Relaxed surfaces of MgZnS2 (P-4m2)

Miller indices refer to the conventional cell with roughly a = 3.9 Å, c = 5.6 Å. A slab's termination, or an adsorbate's site, needn't be the most stable one. Unless it was free, the lattice is the bulk crystal's, which may come from another functional.

A (100) slab (4 Mg, 8 S and 4 Zn atoms), relaxed in r2SCAN with the first 8 atoms held:
16
Lattice="3.9005 0 0 0 5.5456 0 0 0 27.9716" pbc="T T F"
Mg 0 0 11.06
S 1.95 1.456 11.06
Zn 1.95 2.773 13.011
S 0 4.089 13.011
Mg 0 0 14.961
S 1.95 1.456 14.961
Zn 1.95 2.773 16.911
S 0 4.089 16.911
S 1.95 1.561 7.065
Mg 0 0.326 7.49
Zn 1.95 2.747 9.054
S 0 4.089 9.098
S 1.95 1.405 18.822
Mg 0 5.5 18.945
Zn 1.95 3.094 20.367
S 0 4.097 20.93

A (112) slab (7 Mg, 14 S and 7 Zn atoms), relaxed in r2SCAN:
28
Lattice="5.5161 0 0 0 7.8218 0 0 0 26.1509" pbc="T T F"
S 4.189 1.932 7.083
S 4.053 5.959 7.134
Mg 5.282 3.977 7.539
Zn 5.189 0.008 7.661
Mg 2.817 1.983 9.073
Zn 2.832 5.895 9.104
S 1.434 7.797 9.134
S 1.452 3.997 9.229
S 4.173 2.045 11.142
Zn 0.049 3.947 11.134
S 4.194 5.862 11.059
Mg 0.06 0.049 11.152
S 1.445 3.911 13.015
S 1.445 0.104 13.136
Zn 2.83 2.008 13.075
Mg 2.824 5.919 13.075
Zn 0.049 0.069 15.017
S 4.173 1.971 15.009
Mg 0.06 3.966 14.999
S 4.194 5.975 15.092
S 1.452 0.019 16.922
S 1.434 4.04 17.017
Zn 2.832 5.942 17.047
Mg 2.817 2.032 17.078
Zn 5.189 4.008 18.49
Mg 5.282 0.038 18.612
S 4.053 5.878 19.017
S 4.189 2.083 19.068

A (001) slab (6 Mg, 12 S and 6 Zn atoms), relaxed in r2SCAN:
24
Lattice="5.5161 0 0 0 5.5161 0 0 0 30.9569" pbc="T T F"
Zn 2.758 0 8.222
S 4.25 1.492 8.441
S 1.266 4.025 8.441
Mg 0 0 9.927
Mg 2.758 2.758 9.927
S 1.387 1.371 11.389
S 4.13 4.145 11.389
Zn 2.758 0 12.714
Zn 0 2.758 12.695
S 4.141 1.383 14.022
S 1.375 4.133 14.022
Mg 0 0 15.478
Mg 2.758 2.758 15.478
S 1.383 1.375 16.935
S 4.133 4.141 16.935
Zn 0 2.758 18.242
Zn 2.758 0 18.262
S 4.145 1.387 19.568
S 1.371 4.13 19.568
Mg 0 0 21.03
Mg 2.758 2.758 21.03
S 1.492 1.266 22.516
S 4.025 4.25 22.516
Zn 0 2.758 22.735

A (113) slab (14 Mg, 28 S and 14 Zn atoms), relaxed in r2SCAN with the first 22 atoms held:
56
Lattice="10.3355 0 0 -2.944 10.6321 0 0 0 25.0688" pbc="T T F"
S 7.437 0.628 10.673
S 5.965 5.944 10.673
Zn 8.143 5.117 10.999
Zn 6.671 10.433 10.999
S 0.722 1.631 11.325
S -0.75 6.947 11.325
Mg 2.976 0.824 11.767
Mg 1.504 6.14 11.767
S 4.493 2.675 12.208
S 3.021 7.991 12.208
Zn 6.671 1.847 12.534
Zn 5.199 7.163 12.534
S 8.114 3.678 12.86
S 6.642 8.994 12.86
Mg 0.032 2.871 13.302
Mg -1.44 8.187 13.302
S 1.549 4.722 13.744
S 0.077 10.038 13.744
Zn 3.727 3.894 14.07
Zn 2.255 9.21 14.07
S 6.642 0.408 14.396
S 5.17 5.724 14.396
S -0.181 7.665 7.397
S 1.559 1.774 7.526
Mg -0.99 10.05 7.985
S 3.517 8.249 8.135
S 5.264 3.214 8.166
Zn 3.637 1.757 8.348
Zn 1.74 6.863 8.327
Mg 5.583 7.519 8.917
Mg 7.302 2.423 9.065
S 8.951 4.087 9.063
S 7.306 9.169 9.083
Zn 0.655 3.017 9.327
Zn -1.303 7.615 9.292
S 2.094 4.983 9.695
S 0.776 10.458 9.7
Mg 4.374 4.168 10.208
Mg 2.933 9.444 10.159
Mg 7.439 4.937 14.907
Mg 5.981 10.392 14.861
S 0.155 1.59 15.388
S -1.619 6.962 15.375
Zn 2.41 0.654 15.748
Zn 1.628 5.544 15.789
S 3.643 2.603 16.018
S 2.285 7.772 15.96
Mg 5.921 1.989 16.071
Mg 4.61 7.329 16.067
Zn -0.623 3.339 16.747
Zn 7.885 8.72 16.73
S 7.474 3.573 16.891
S 5.75 9.156 16.951
Mg 0.121 7.483 17.092
S -0.658 9.746 17.552
S 0.617 5.023 17.672
